Relaxed structures: V in Pt

A learned potential found and relaxed each structure, and DFT relaxed its atoms further wherever its forces called for that.

A periodic bicrystal of Pt with high-angle grain boundaries, with one V atom (Pt99V), relaxed in r2SCAN:
100
Lattice="8.3576 -2.7859 0 2.7859 8.3576 0 0 0 20.2547" pbc="T T T"
Pt 2.747 0.014 0.036
Pt 2.775 2.808 0.028
Pt 5.559 2.785 0.027
Pt 8.334 2.792 0.036
Pt 2.768 5.623 0.021
Pt 5.587 5.563 0.02
Pt 8.311 -2.743 0.052
Pt 5.589 0 0.06
Pt 8.332 -0.034 0.066
Pt 8.382 5.611 0.052
Pt 4.202 -1.364 1.919
Pt 1.403 4.194 1.923
V 6.954 -1.371 2.019
Pt 1.278 1.334 2.017
Pt 6.921 1.36 1.979
Pt 4.155 1.48 1.996
Pt 6.951 4.142 2
Pt 4.221 4.189 2.001
Pt 9.746 4.313 2.011
Pt 4.125 6.959 1.985
Pt 2.821 0.024 3.869
Pt 5.561 -0.044 3.853
Pt 8.29 0.03 3.858
Pt 2.688 2.782 3.896
Pt 8.414 2.785 3.868
Pt 2.791 5.537 3.889
Pt 5.563 5.65 3.89
Pt 8.322 5.608 3.873
Pt 8.322 -2.746 4.21
Pt 5.586 2.792 4.23
Pt 4.193 -1.366 5.894
Pt 1.427 4.212 5.922
Pt 1.92 0.338 6.245
Pt 5.926 0.891 6.234
Pt 3.683 2.482 6.244
Pt 7.51 3.127 6.245
Pt 8.081 -0.843 6.26
Pt 5.274 4.71 6.255
Pt 9.252 5.278 6.252
Pt 3.125 6.468 6.253
Pt 6.112 -1.06 8.147
Pt 3.895 0.531 8.147
Pt 0.022 0.019 8.235
Pt 7.872 1.104 8.16
Pt 1.732 2.286 8.16
Pt 5.596 2.796 8.225
Pt 9.467 3.322 8.155
Pt 3.332 4.503 8.167
Pt 7.297 5.074 8.153
Pt 5.079 6.674 8.151
Pt 4.201 -1.374 10.133
Pt 8.121 -0.808 10.142
Pt 1.983 0.274 10.139
Pt 5.853 0.84 10.137
Pt 3.636 2.54 10.141
Pt 7.554 3.059 10.137
Pt 1.419 4.196 10.144
Pt 5.337 4.762 10.137
Pt 9.202 5.331 10.138
Pt 3.065 6.415 10.141
Pt 0.016 0.014 12.048
Pt 5.59 2.8 12.047
Pt 6.104 -1.066 12.122
Pt 3.888 0.531 12.123
Pt 7.86 1.099 12.122
Pt 1.723 2.288 12.124
Pt 9.456 3.317 12.126
Pt 3.32 4.509 12.123
Pt 7.292 5.072 12.117
Pt 5.078 6.674 12.121
Pt 8.054 -0.858 14.025
Pt 1.928 0.343 14.029
Pt 5.908 0.888 14.029
Pt 3.671 2.483 14.026
Pt 7.488 3.125 14.029
Pt 5.265 4.711 14.021
Pt 9.242 5.272 14.027
Pt 3.124 6.473 14.025
Pt 4.185 -1.376 14.382
Pt 9.75 1.423 14.377
Pt 8.361 -2.763 16.041
Pt 5.558 2.794 16.039
Pt 2.832 0.024 16.406
Pt 5.568 -0.034 16.398
Pt 8.337 0.085 16.389
Pt 2.709 2.802 16.386
Pt 8.408 2.814 16.399
Pt 2.796 5.546 16.385
Pt 5.561 5.638 16.388
Pt 8.292 5.575 16.391
Pt 7.006 -1.383 18.279
Pt 1.37 1.365 18.309
Pt 6.911 1.391 18.316
Pt 4.164 1.461 18.304
Pt 6.949 4.13 18.296
Pt 4.221 4.189 18.292
Pt 9.742 4.255 18.306
Pt 4.124 6.978 18.3
Pt 4.181 -1.374 18.38
Pt 9.749 1.423 18.371

A periodic bicrystal of Pt with high-angle grain boundaries, with one V atom (Pt99V), relaxed in r2SCAN:
100
Lattice="8.3576 -2.7859 0 2.7859 8.3576 0 0 0 20.2547" pbc="T T T"
Pt 0.027 0.008 0.025
Pt 2.793 0 0.01
Pt 5.593 0.021 0.026
Pt 8.398 -0.005 0.019
Pt 2.846 2.806 0.017
Pt 5.608 2.783 0.02
Pt 8.376 2.791 0.032
Pt 2.821 5.603 0.024
Pt 5.629 5.554 0.026
Pt 8.415 5.585 0.025
Pt 4.229 -1.398 1.937
Pt 1.438 4.185 1.922
Pt 7.041 -1.399 2.015
Pt 1.425 1.348 1.988
Pt 4.214 1.435 2.007
Pt 6.94 1.397 2.01
Pt 7.032 4.142 2.021
Pt 4.289 4.174 2.005
Pt 9.799 4.239 2.03
Pt 4.176 6.964 2.003
Pt 5.609 -0.106 3.915
Pt 2.867 -0.001 3.907
Pt 8.387 0.063 3.9
Pt 2.753 2.77 3.894
Pt 8.46 2.777 3.894
Pt 2.871 5.494 3.915
Pt 5.654 5.622 3.891
Pt 8.429 5.505 4.089
Pt 0.018 0.015 4.223
Pt 5.599 2.78 4.251
Pt 9.754 1.425 5.911
Pt 6.965 6.916 5.945
Pt 7.94 -0.92 6.214
Pt 7.477 3.166 6.229
Pt 5.179 4.703 6.237
Pt 2.974 6.575 6.236
Pt 1.894 0.353 6.259
Pt 5.84 0.897 6.258
Pt 3.634 2.481 6.272
V 9.171 5.33 6.385
Pt 6.055 -1.105 8.104
Pt 7.817 1.109 8.12
Pt 9.394 3.393 8.088
Pt 3.243 4.537 8.136
Pt 7.245 5.093 8.1
Pt 5.001 6.682 8.142
Pt 8.298 -2.745 8.204
Pt 3.85 0.541 8.173
Pt 1.663 2.294 8.154
Pt 5.55 2.829 8.226
Pt 4.16 -1.367 10.129
Pt 8.073 -0.794 10.123
Pt 1.947 0.285 10.142
Pt 5.82 0.86 10.133
Pt 9.716 1.426 10.124
Pt 3.589 2.563 10.142
Pt 7.506 3.086 10.115
Pt 5.268 4.788 10.136
Pt 9.15 5.343 10.14
Pt 3.002 6.434 10.127
Pt 8.347 -2.757 12.04
Pt 5.554 2.842 12.046
Pt 6.08 -1.055 12.114
Pt 3.871 0.542 12.125
Pt 7.825 1.115 12.111
Pt 1.689 2.286 12.124
Pt 9.413 3.333 12.111
Pt 3.258 4.519 12.128
Pt 7.254 5.092 12.121
Pt 5.036 6.683 12.119
Pt 8.035 -0.849 14.021
Pt 1.912 0.338 14.028
Pt 5.89 0.903 14.018
Pt 3.66 2.486 14.023
Pt 7.475 3.136 14.025
Pt 5.24 4.724 14.025
Pt 9.23 5.28 14.018
Pt 3.091 6.474 14.025
Pt 4.186 -1.371 14.379
Pt 9.75 1.412 14.373
Pt 0.006 0.015 16.036
Pt 5.583 2.805 16.038
Pt 2.858 0.024 16.391
Pt 5.605 -0.044 16.386
Pt 8.37 0.068 16.392
Pt 2.745 2.791 16.391
Pt 8.431 2.808 16.385
Pt 2.815 5.526 16.39
Pt 5.581 5.643 16.388
Pt 8.314 5.573 16.39
Pt 7.04 -1.382 18.294
Pt 1.414 1.354 18.294
Pt 6.943 1.401 18.296
Pt 4.207 1.452 18.288
Pt 6.994 4.132 18.296
Pt 4.265 4.188 18.295
Pt 9.777 4.243 18.291
Pt 4.152 6.975 18.295
Pt 4.204 -1.385 18.368
Pt 1.426 4.199 18.371
